Relaxed surfaces of Nb7N8 (Fm-3m)

Miller indices refer to the conventional cell with roughly a = 8.7 Å. A slab's termination, or an adsorbate's site, needn't be the most stable one. Unless it was free, the lattice is the bulk crystal's, which may come from another functional.

A (100) slab (24 N and 21 Nb atoms), relaxed in r2SCAN with the first 15 atoms held:
45
Lattice="6.166 0 0 0 6.166 0 0 0 25.6839" pbc="T T F"
Nb 3.083 0 11.75
N 1.539 1.539 11.75
N 4.627 1.539 11.75
Nb 0 3.083 11.75
Nb 3.083 3.083 11.75
N 1.539 4.627 11.75
N 4.627 4.627 11.75
N 0 0 13.926
N 3.083 0 13.93
Nb 1.541 1.541 13.93
Nb 4.624 1.541 13.93
N 0 3.083 13.93
N 3.083 3.083 13.934
Nb 1.541 4.624 13.93
Nb 4.624 4.624 13.93
N 1.474 1.474 7.363
N 4.692 1.474 7.363
N 1.474 4.692 7.363
N 4.692 4.692 7.363
Nb 0 0 7.452
Nb 3.083 0 7.509
Nb 0 3.083 7.509
N 0 0 9.422
N 3.083 3.083 9.45
N 3.083 0 9.572
Nb 1.609 1.609 9.576
Nb 4.557 1.609 9.576
N 0 3.083 9.572
Nb 1.609 4.557 9.576
Nb 4.557 4.557 9.576
N 1.568 1.568 16.089
N 4.598 1.568 16.089
N 1.568 4.598 16.089
N 4.598 4.598 16.089
Nb 0 0 16.209
Nb 3.083 0 16.152
Nb 0 3.083 16.152
Nb 1.562 1.562 18.119
Nb 4.604 1.562 18.119
Nb 1.562 4.604 18.119
Nb 4.604 4.604 18.119
N 3.083 0 18.44
N 0 3.083 18.44
N 3.083 3.083 18.426
N 0 0 18.486
